Relaxed surfaces of SiP (P42/m)

Miller indices refer to the conventional cell with roughly a = 12.8 Å, c = 3.5 Å. A slab's termination, or an adsorbate's site, needn't be the most stable one. Unless it was free, the lattice is the bulk crystal's, which may come from another functional.

A (100) slab (12 P and 12 Si atoms), relaxed in r2SCAN:
24
Lattice="3.5267 0 0 0 12.8981 0 0 0 26.4561" pbc="T T F"
Si 0 6.526 7.383
P 1.763 5.151 7.625
P 0 8.502 8.585
Si 1.763 5.558 9.875
Si 1.763 7.881 9.865
P 1.763 1.802 10.817
P 0 11.692 11.146
P 0 5.054 11.166
Si 0 2.878 11.729
P 1.763 8.471 12.045
Si 1.763 12.793 12.047
Si 0 9.819 12.387
Si 0 3.079 14.069
Si 1.763 0.105 14.409
P 1.763 4.427 14.411
Si 0 10.02 14.727
P 0 1.206 15.31
P 0 7.844 15.29
P 1.763 11.096 15.639
Si 1.763 5.017 16.592
Si 1.763 7.34 16.581
P 0 4.396 17.871
P 1.763 7.747 18.831
Si 0 6.372 19.073

A (120) slab (48 P and 48 Si atoms), relaxed in r2SCAN:
96
Lattice="7.0534 0 0 0 28.841 0 0 0 25.0509" pbc="T T F"
P 1.038 5.568 6.997
P 6.052 5.587 7
P 1.845 21.263 6.973
P 5.222 21.266 6.974
Si 3.533 22.896 7.034
Si 0.346 11.844 7.06
P 7.038 14.162 7.125
P 3.442 14.1 7.22
Si 0.008 22.322 7.514
Si 2.557 12.124 7.707
P 5.273 16.963 8.274
P 1.749 17.058 8.302
Si 5.288 14.677 8.448
Si 1.667 14.805 8.457
P 0.037 8.804 8.846
P 3.55 8.692 8.915
P 0.012 23.895 9.11
P 3.534 24.018 9.148
Si 1.667 5.558 9.208
Si 5.427 5.58 9.213
Si 1.77 20.728 9.205
Si 5.289 20.743 9.209
Si 0.127 11.047 9.293
Si 3.509 10.896 9.456
Si 3.53 17.507 9.607
Si 7.027 17.531 9.609
P 3.552 4.366 9.715
Si 1.728 7.804 9.928
Si 5.378 7.832 9.942
P 0.012 4.295 10.04
P 3.535 19.705 10.133
Si 1.833 22.897 10.077
Si 5.242 22.908 10.081
P 7.047 19.725 10.182
P 5.36 11.526 10.563
Si 1.744 13.796 10.622
Si 5.279 13.792 10.611
P 1.783 11.509 10.828
Si 3.529 16.562 11.763
Si 7.04 16.561 11.76
P 3.516 14.312 11.941
Si 3.538 4.625 12.004
P 7.032 14.308 11.96
Si 0.012 4.646 12.243
P 1.754 8.113 12.168
P 5.328 8.121 12.185
P 1.784 22.702 12.325
P 5.318 22.719 12.33
Si 3.54 6.85 12.724
P 1.761 17.613 12.653
P 5.284 17.632 12.659
P 1.798 3.374 12.78
P 5.274 3.385 12.798
Si 0.013 6.874 12.962
P 0.044 26.019 13.016
P 3.56 26.023 13.035
Si 0.033 23.773 13.222
Si 3.545 23.77 13.221
P 5.31 28.838 14.102
Si 5.335 26.554 14.346
Si 1.794 26.547 14.36
P 1.707 28.812 14.381
P 3.538 20.611 14.809
P 3.525 7.196 14.927
Si 1.712 17.427 14.903
Si 5.361 17.438 14.906
P 0.025 20.639 14.858
Si 1.796 3.665 15.023
Si 5.253 3.693 15.039
P 0.009 7.137 15.252
Si 0.045 22.838 15.385
Si 3.541 22.808 15.369
Si 3.575 0.559 15.473
Si 6.949 0.495 15.654
Si 1.877 5.917 15.751
Si 5.182 5.938 15.758
P 0.007 16.314 15.834
Si 1.775 19.593 15.776
Si 5.311 19.608 15.781
P 3.539 16.442 15.873
P 7.042 2.77 16.048
P 3.528 2.716 16.117
Si 5.403 25.553 16.52
Si 1.793 25.671 16.529
P 5.315 23.298 16.677
P 1.804 23.385 16.709
Si 4.507 28.19 17.242
Si 3.539 18.014 17.47
P 0.039 26.205 17.842
P 3.628 26.228 17.781
Si 0.011 17.439 17.947
Si 6.709 28.522 17.884
P 2.51 5.895 17.963
P 4.549 5.916 17.968
P 1.701 19.068 18.011
P 5.377 19.072 18.012

A (110) slab (24 P and 24 Si atoms), relaxed in r2SCAN:
48
Lattice="3.5267 0 0 0 18.2406 0 0 0 30.9796" pbc="T T F"
P 0 2.271 6.893
Si 1.763 3.071 7.933
P 1.763 13.382 7.922
Si 0 14.683 8.15
P 1.763 5.226 8.617
P 1.763 17.751 8.629
Si 0 16.609 9.448
Si 1.763 1.508 9.725
Si 0 5.333 10.02
Si 1.763 12.852 10.175
P 0 11.436 10.316
P 0 7.535 10.608
P 0 1.606 11.139
Si 1.763 14.643 11.717
P 0 16.072 11.652
Si 0 3.779 11.788
Si 1.763 7.634 12.017
Si 0 10.811 12.491
P 1.763 3.872 13.211
P 1.763 9.592 13.174
Si 1.763 6.062 13.768
P 1.763 14.003 13.899
Si 0 12.593 14.021
P 0 6.759 14.98
P 0 11.481 15.999
Si 0 5.647 16.959
P 1.763 4.238 17.081
Si 1.763 12.179 17.212
P 1.763 8.649 17.806
P 1.763 14.368 17.768
Si 0 7.43 18.489
Si 1.763 10.607 18.963
Si 0 14.462 19.192
P 0 2.169 19.327
Si 1.763 3.598 19.263
P 0 16.635 19.841
P 0 10.706 20.372
P 0 6.805 20.664
Si 1.763 5.388 20.805
Si 0 12.907 20.96
Si 1.763 16.733 21.254
Si 0 1.632 21.532
P 1.763 0.49 22.35
P 1.763 13.015 22.363
Si 0 3.558 22.829
Si 1.763 15.17 23.047
P 1.763 4.859 23.057
P 0 15.969 24.086

A (110) slab (24 P and 24 Si atoms), relaxed in r2SCAN:
48
Lattice="3.5267 0 0 0 18.2406 0 0 0 30.9796" pbc="T T F"
P 0 2.257 6.931
Si 1.763 3.092 7.938
P 1.763 13.356 7.927
Si 0 14.684 8.062
P 1.763 5.243 8.617
P 1.763 17.744 8.6
Si 0 16.586 9.398
Si 1.763 1.489 9.707
Si 0 5.34 10.023
Si 1.763 12.822 10.168
P 0 11.407 10.311
P 0 7.539 10.615
P 0 1.6 11.118
P 0 16.052 11.606
Si 1.763 14.626 11.696
Si 0 3.772 11.779
Si 1.763 7.632 12.026
Si 0 10.811 12.494
P 1.763 3.861 13.204
P 1.763 9.591 13.183
Si 1.763 6.05 13.769
P 1.763 14.014 13.889
Si 0 12.603 14.015
P 0 6.747 14.983
P 0 11.494 15.996
Si 0 5.638 16.965
P 1.763 4.227 17.091
Si 1.763 12.19 17.21
P 1.763 8.649 17.797
P 1.763 14.38 17.775
Si 0 7.43 18.486
Si 1.763 10.608 18.953
Si 0 14.469 19.201
Si 1.763 3.615 19.283
P 0 2.189 19.374
P 0 16.64 19.861
P 0 10.702 20.365
P 0 6.833 20.669
Si 1.763 5.419 20.811
Si 0 12.901 20.956
Si 1.763 16.752 21.273
Si 0 1.655 21.582
P 1.763 0.497 22.379
P 1.763 12.997 22.363
Si 0 3.557 22.917
Si 1.763 15.149 23.042
P 1.763 4.884 23.053
P 0 15.984 24.049
